Relaxed structures from a DFT study of C on Si's site next to a vacancy of Si in SiGe (F-43m); an ordered alloy

They can include metastable forms, forms that only their symmetry keeps from distorting, and reference structures, such as a clean host or a free molecule. Many lattices were held, and may come from another functional. Learned potentials proposed many of the starting structures, and made any amorphous part.

A supercell with the defect (1 C, 108 Ge and 106 Si atoms, charge -1, net moment 1 μB), relaxed in HSE06:
215
Lattice="-0.0001 0 -16.6403 16.6402 0 0.0001 0 -16.6402 0" pbc="T T T"
Ge 2.786 -8.305 -16.629
Ge 16.635 -5.545 -16.629
Ge 8.304 -2.788 -16.63
Ge 5.544 0 -16.633
Si 4.221 -6.86 -15.356
Si 6.857 -4.221 -15.36
Si 1.436 -4.086 -15.395
Si 4.085 -1.442 -15.4
Si 1.395 -15.321 -15.328
Si 6.93 -15.252 -15.251
Si 12.488 -15.263 -15.262
Si 4.161 -12.479 -15.254
Si 9.707 -12.483 -15.256
Si 15.263 -12.489 -15.262
Si 1.397 -9.703 -15.257
Si 6.935 -9.704 -15.256
Si 12.482 -9.708 -15.255
Si 9.704 -6.935 -15.256
Si 12.478 -4.162 -15.253
Si 9.702 -1.398 -15.258
Si 15.32 -1.395 -15.328
Si 15.249 -6.932 -15.249
Ge 2.797 -5.507 -13.968
Ge 5.506 -2.799 -13.969
Ge 0.01 -13.911 -13.913
Ge 5.546 -13.866 -13.864
Ge 11.096 -13.876 -13.873
Ge 2.775 -11.093 -13.867
Ge 8.318 -11.095 -13.866
Ge 13.876 -11.097 -13.872
Ge 0.008 -8.315 -13.875
Ge 5.536 -8.289 -13.908
Ge 11.094 -8.318 -13.866
Ge 8.287 -5.536 -13.911
Ge 13.864 -5.546 -13.863
Ge 0.03 -2.783 -13.917
Ge 11.092 -2.776 -13.867
Ge 2.784 -0.034 -13.92
Ge 8.314 -0.009 -13.876
Ge 13.911 -0.01 -13.913
Si 4.157 -15.275 -12.505
Si 9.704 -15.262 -12.484
Si 15.262 -15.262 -12.495
Si 1.39 -12.507 -12.504
Si 6.932 -12.48 -12.474
Si 12.482 -12.482 -12.485
Si 4.164 -9.69 -12.499
Si 9.704 -9.705 -12.479
Si 15.262 -9.705 -12.483
Si 1.409 -6.897 -12.535
Si 6.929 -6.93 -12.501
Si 12.479 -6.932 -12.473
Si 4.155 -4.156 -12.52
Si 9.688 -4.165 -12.5
Si 15.273 -4.157 -12.503
Si 1.396 -1.396 -12.509
Si 6.896 -1.41 -12.536
Si 12.506 -1.39 -12.504
Ge 2.775 -13.885 -11.104
Ge 8.317 -13.877 -11.09
Ge 13.872 -13.873 -11.104
Ge 0.01 -11.103 -11.107
Ge 5.542 -11.081 -11.095
Ge 11.094 -11.094 -11.096
Ge 2.777 -8.298 -11.118
Ge 8.311 -8.311 -11.099
Ge 13.877 -8.317 -11.09
Ge 0.02 -5.54 -11.115
Ge 5.54 -5.54 -11.117
Ge 11.08 -5.542 -11.094
Ge 2.778 -2.778 -11.114
Ge 8.298 -2.777 -11.119
Ge 13.884 -2.775 -11.103
Ge 0.011 -0.01 -11.11
Ge 5.539 -0.02 -11.115
Ge 11.102 -0.01 -11.107
Si 1.39 -15.265 -9.708
Si 6.923 -15.272 -9.712
Si 12.48 -15.258 -9.711
Si 4.157 -12.482 -9.705
Si 9.705 -12.482 -9.708
Si 15.258 -12.48 -9.711
Si 1.394 -9.695 -9.71
Si 6.928 -9.698 -9.703
Si 12.482 -9.705 -9.708
Si 4.159 -6.923 -9.712
Si 9.698 -6.929 -9.703
Si 15.273 -6.923 -9.711
Si 1.396 -4.157 -9.711
Si 6.922 -4.159 -9.712
Si 12.482 -4.157 -9.705
Si 4.157 -1.396 -9.711
Si 9.694 -1.394 -9.711
Si 15.266 -1.39 -9.708
Ge 0.003 -13.869 -8.323
Ge 5.539 -13.887 -8.315
Ge 11.09 -13.87 -8.321
Ge 2.774 -11.088 -8.299
Ge 8.317 -11.093 -8.322
Ge 13.871 -11.09 -8.321
Ge 0.016 -8.296 -8.303
Ge 5.542 -8.306 -8.311
Ge 11.094 -8.317 -8.321
Ge 2.78 -5.536 -8.308
Ge 8.306 -5.542 -8.311
Ge 13.887 -5.539 -8.315
Ge 0.015 -2.773 -8.312
Ge 5.537 -2.779 -8.309
Ge 11.089 -2.773 -8.3
Ge 2.773 -0.015 -8.312
Ge 8.296 -0.015 -8.303
Ge 13.87 -0.003 -8.323
Si 4.153 -15.275 -6.911
Si 9.696 -15.261 -6.934
Si 15.252 -15.251 -6.938
Si 1.39 -12.498 -6.914
Si 6.927 -12.487 -6.937
Si 12.479 -12.478 -6.934
Si 4.157 -9.684 -6.907
Si 9.705 -9.705 -6.933
Si 15.262 -9.696 -6.933
Si 1.397 -6.897 -6.889
Si 6.924 -6.924 -6.912
Si 12.488 -6.927 -6.937
Si 4.161 -4.16 -6.91
Si 9.687 -4.157 -6.91
Si 15.276 -4.153 -6.91
Si 1.394 -1.394 -6.911
Si 6.898 -1.396 -6.89
Si 12.498 -1.389 -6.915
Ge 16.633 -16.633 -5.547
Ge 2.768 -13.905 -5.51
Ge 8.305 -13.878 -5.542
Ge 13.865 -13.864 -5.548
Ge 0.007 -11.085 -5.546
Ge 5.543 -11.099 -5.544
Ge 11.091 -11.091 -5.544
Ge 2.786 -8.275 -5.492
Ge 8.32 -8.32 -5.54
Ge 13.879 -8.305 -5.542
Ge 0.034 -5.492 -5.469
Ge 5.541 -5.54 -5.507
Ge 11.099 -5.543 -5.544
Ge 2.78 -2.78 -5.51
Ge 8.281 -2.784 -5.497
Ge 13.905 -2.768 -5.511
Ge 5.492 -0.032 -5.47
Ge 11.087 -0.005 -5.547
Si 12.472 -15.252 -4.164
Si 4.154 -12.49 -4.155
Si 9.698 -12.484 -4.158
Si 15.253 -12.471 -4.164
Si 6.927 -9.708 -4.157
Si 12.485 -9.698 -4.158
Si 9.708 -6.928 -4.157
Si 12.49 -4.154 -4.156
Si 9.699 -1.391 -4.152
Si 1.371 -15.303 -4.109
Si 6.915 -15.268 -4.149
Si 1.393 -9.697 -4.15
Si 4.154 -6.866 -4.061
Si 15.269 -6.915 -4.149
Si 6.875 -4.154 -4.07
Si 15.301 -1.371 -4.109
Si 1.446 -4.1 -4.024
Si 4.101 -1.444 -4.027
Ge 13.861 -16.63 -2.781
Ge 5.497 -13.913 -2.766
Ge 11.089 -13.87 -2.773
Ge 16.631 -13.862 -2.781
Ge 2.777 -11.093 -2.768
Ge 8.304 -11.106 -2.77
Ge 13.873 -11.087 -2.773
Ge 0.017 -8.3 -2.766
Ge 5.568 -8.309 -2.757
Ge 11.106 -8.304 -2.77
Ge 8.31 -5.568 -2.757
Ge 13.913 -5.497 -2.766
Ge 11.093 -2.776 -2.768
Ge 8.304 -0.014 -2.769
Ge 2.873 -5.411 -2.571
Ge 5.427 -2.866 -2.59
Ge 0.159 -2.575 -2.612
Ge 2.575 -0.162 -2.612
Si 4.091 -15.324 -1.377
Si 9.699 -15.261 -1.384
Si 15.3 -15.301 -1.401
Si 1.388 -12.485 -1.389
Si 6.905 -12.505 -1.387
Si 12.504 -12.502 -1.386
Si 4.161 -9.696 -1.387
Si 9.715 -9.715 -1.387
Si 15.264 -9.697 -1.383
Si 1.407 -6.908 -1.37
Si 12.506 -6.905 -1.387
Si 9.698 -4.161 -1.387
Si 15.323 -4.091 -1.376
Si 6.912 -1.406 -1.373
Si 12.485 -1.388 -1.389
C 1.333 -1.335 -1.418
Si 6.913 -6.913 -1.341
Ge 2.622 -2.633 -0.409
Ge 5.371 -5.377 -0.291
Ge 0.155 -0.156 -0.191
Ge 2.778 -13.869 0.001
Ge 8.314 -13.869 0
Ge 13.903 -13.904 -0.005
Ge 0.01 -11.092 -0.002
Ge 5.544 -11.092 -0.001
Ge 11.108 -11.109 -0.002
Ge 8.324 -8.324 -0.004
Ge 13.869 -8.315 0.001
Ge 11.092 -5.544 -0.001
Ge 13.868 -2.778 0.001
Ge 11.092 -0.01 -0.002

A supercell with the defect (1 C, 108 Ge and 106 Si atoms, charge -1, net moment 3 μB), relaxed in HSE06:
215
Lattice="-0.0001 0 -16.6403 16.6402 0 0.0001 0 -16.6402 0" pbc="T T T"
Ge 2.777 -13.87 -16.637
Ge 13.87 -2.777 -16.637
Si 1.394 -4.083 -15.352
Si 4.083 -1.395 -15.352
Si 1.394 -15.315 -15.319
Si 6.928 -15.259 -15.259
Si 12.486 -15.259 -15.259
Si 4.161 -12.479 -15.253
Si 9.705 -12.482 -15.258
Si 15.259 -12.486 -15.259
Si 1.393 -9.701 -15.26
Si 6.929 -9.699 -15.261
Si 12.482 -9.705 -15.258
Si 4.178 -6.888 -15.312
Si 9.699 -6.929 -15.261
Si 15.259 -6.928 -15.259
Si 6.888 -4.178 -15.312
Si 12.479 -4.161 -15.253
Si 9.701 -1.393 -15.26
Si 15.315 -1.394 -15.319
Ge 0.006 -13.907 -13.909
Ge 5.547 -13.869 -13.869
Ge 11.094 -13.871 -13.871
Ge 2.773 -11.092 -13.869
Ge 8.317 -11.09 -13.871
Ge 13.871 -11.094 -13.871
Ge 0.005 -8.314 -13.875
Ge 5.536 -8.296 -13.892
Ge 11.09 -8.317 -13.871
Ge 2.778 -5.498 -13.941
Ge 8.296 -5.536 -13.892
Ge 13.869 -5.547 -13.869
Ge 0.006 -2.778 -13.887
Ge 5.498 -2.778 -13.941
Ge 11.092 -2.773 -13.869
Ge 2.778 -0.006 -13.887
Ge 8.314 -0.005 -13.874
Ge 13.907 -0.005 -13.909
Si 4.159 -15.257 -12.485
Si 9.704 -15.259 -12.483
Si 15.26 -15.26 -12.49
Si 1.387 -12.502 -12.503
Si 6.931 -12.481 -12.481
Si 12.481 -12.481 -12.483
Si 4.16 -9.696 -12.49
Si 9.705 -9.705 -12.483
Si 15.259 -9.704 -12.483
Si 1.397 -6.9 -12.521
Si 6.928 -6.928 -12.493
Si 12.48 -6.931 -12.481
Si 4.152 -4.152 -12.505
Si 9.696 -4.16 -12.49
Si 15.256 -4.159 -12.485
Si 1.389 -1.389 -12.495
Si 6.9 -1.397 -12.52
Si 12.502 -1.387 -12.503
Ge 2.772 -13.871 -11.094
Ge 8.317 -13.872 -11.091
Ge 13.871 -13.871 -11.098
Ge 0.006 -11.101 -11.105
Ge 5.543 -11.091 -11.094
Ge 11.093 -11.093 -11.095
Ge 2.771 -8.3 -11.112
Ge 8.316 -8.316 -11.099
Ge 13.872 -8.317 -11.091
Ge 0.011 -5.541 -11.104
Ge 5.537 -5.537 -11.109
Ge 11.091 -5.543 -11.094
Ge 2.774 -2.773 -11.101
Ge 8.3 -2.771 -11.111
Ge 13.871 -2.772 -11.093
Ge 0.005 -0.005 -11.096
Ge 5.541 -0.011 -11.103
Ge 11.101 -0.006 -11.105
Si 1.39 -15.26 -9.702
Si 6.926 -15.265 -9.705
Si 12.48 -15.257 -9.708
Si 4.158 -12.484 -9.699
Si 9.705 -12.482 -9.707
Si 15.257 -12.48 -9.708
Si 1.39 -9.699 -9.706
Si 6.931 -9.706 -9.708
Si 12.482 -9.705 -9.707
Si 4.157 -6.927 -9.709
Si 9.706 -6.931 -9.707
Si 15.265 -6.926 -9.705
Si 1.391 -4.158 -9.705
Si 6.927 -4.157 -9.708
Si 12.485 -4.158 -9.699
Si 4.158 -1.391 -9.704
Si 9.699 -1.39 -9.705
Si 15.26 -1.39 -9.702
Ge 0.002 -13.869 -8.317
Ge 5.539 -13.887 -8.306
Ge 11.091 -13.87 -8.319
Ge 2.772 -11.098 -8.301
Ge 8.318 -11.096 -8.319
Ge 13.87 -11.091 -8.319
Ge 0.01 -8.299 -8.3
Ge 5.545 -8.318 -8.319
Ge 11.096 -8.318 -8.319
Ge 2.778 -5.539 -8.307
Ge 8.318 -5.545 -8.319
Ge 13.887 -5.539 -8.306
Ge 0.011 -2.772 -8.305
Ge 5.539 -2.778 -8.307
Ge 11.098 -2.772 -8.301
Ge 2.772 -0.011 -8.305
Ge 8.298 -0.01 -8.3
Ge 13.868 -0.002 -8.317
Si 4.157 -15.28 -6.903
Si 9.7 -15.261 -6.929
Si 15.253 -15.253 -6.932
Si 1.39 -12.502 -6.907
Si 6.93 -12.489 -6.932
Si 12.48 -12.48 -6.932
Si 4.158 -9.698 -6.92
Si 9.707 -9.707 -6.933
Si 15.261 -9.701 -6.929
Si 1.394 -6.901 -6.892
Si 6.931 -6.931 -6.929
Si 12.49 -6.93 -6.932
Si 4.163 -4.163 -6.913
Si 9.698 -4.158 -6.92
Si 15.28 -4.157 -6.903
Si 1.395 -1.395 -6.91
Si 6.901 -1.393 -6.892
Si 12.502 -1.39 -6.907
Ge 16.637 -16.637 -5.542
Ge 2.769 -13.912 -5.503
Ge 8.307 -13.882 -5.537
Ge 13.865 -13.866 -5.545
Ge 0.007 -11.089 -5.54
Ge 5.543 -11.104 -5.544
Ge 11.093 -11.093 -5.542
Ge 2.784 -8.297 -5.52
Ge 8.322 -8.322 -5.545
Ge 13.882 -8.308 -5.537
Ge 5.552 -5.552 -5.525
Ge 0.042 -5.49 -5.462
Ge 11.104 -5.543 -5.544
Ge 2.781 -2.781 -5.513
Ge 8.297 -2.784 -5.52
Ge 13.912 -2.769 -5.503
Ge 5.489 -0.042 -5.462
Ge 11.089 -0.007 -5.54
Si 12.477 -15.255 -4.16
Si 4.154 -12.492 -4.153
Si 9.701 -12.487 -4.156
Si 15.255 -12.477 -4.16
Si 1.393 -9.696 -4.153
Si 6.93 -9.711 -4.161
Si 12.487 -9.701 -4.156
Si 9.711 -6.93 -4.16
Si 12.492 -4.154 -4.153
Si 9.696 -1.393 -4.153
Si 1.377 -15.315 -4.097
Si 6.916 -15.274 -4.146
Si 4.145 -6.889 -4.113
Si 15.274 -6.916 -4.146
Si 6.889 -4.146 -4.113
Si 15.315 -1.377 -4.097
Si 1.467 -4.112 -4.019
Si 4.111 -1.467 -4.02
Ge 13.868 -16.636 -2.776
Ge 5.498 -13.917 -2.765
Ge 11.088 -13.877 -2.77
Ge 16.636 -13.868 -2.776
Ge 2.775 -11.093 -2.769
Ge 8.304 -11.108 -2.771
Ge 13.878 -11.088 -2.77
Ge 0.031 -8.29 -2.76
Ge 5.548 -8.313 -2.786
Ge 11.108 -8.304 -2.771
Ge 8.313 -5.548 -2.785
Ge 13.917 -5.498 -2.765
Ge 11.093 -2.775 -2.769
Ge 8.29 -0.032 -2.76
Ge 2.966 -5.398 -2.603
Ge 5.399 -2.965 -2.604
Ge 0.179 -2.588 -2.602
Ge 2.588 -0.179 -2.602
Si 4.091 -15.326 -1.374
Si 9.693 -15.27 -1.387
Si 15.301 -15.301 -1.396
Si 1.388 -12.485 -1.387
Si 6.905 -12.507 -1.388
Si 12.501 -12.501 -1.387
Si 4.161 -9.696 -1.389
Si 9.709 -9.708 -1.389
Si 15.271 -9.693 -1.387
Si 1.447 -6.872 -1.405
Si 6.911 -6.911 -1.392
Si 12.507 -6.905 -1.388
Si 9.696 -4.16 -1.389
Si 15.326 -4.091 -1.374
Si 6.872 -1.447 -1.404
Si 12.485 -1.388 -1.387
C 1.347 -1.347 -1.396
Ge 2.582 -2.582 -0.258
Ge 0.157 -0.157 -0.178
Ge 5.455 -5.455 -0.145
Ge 8.314 -13.873 -0.002
Ge 13.902 -13.902 -0.002
Ge 0.005 -11.093 -0.002
Ge 5.542 -11.093 -0.004
Ge 11.106 -11.106 -0.005
Ge 2.771 -8.301 -0.006
Ge 8.309 -8.309 -0.012
Ge 13.873 -8.314 -0.002
Ge 0.013 -5.546 -0.006
Ge 11.093 -5.542 -0.004
Ge 8.301 -2.771 -0.006
Ge 5.546 -0.013 -0.006
Ge 11.093 -0.005 -0.002
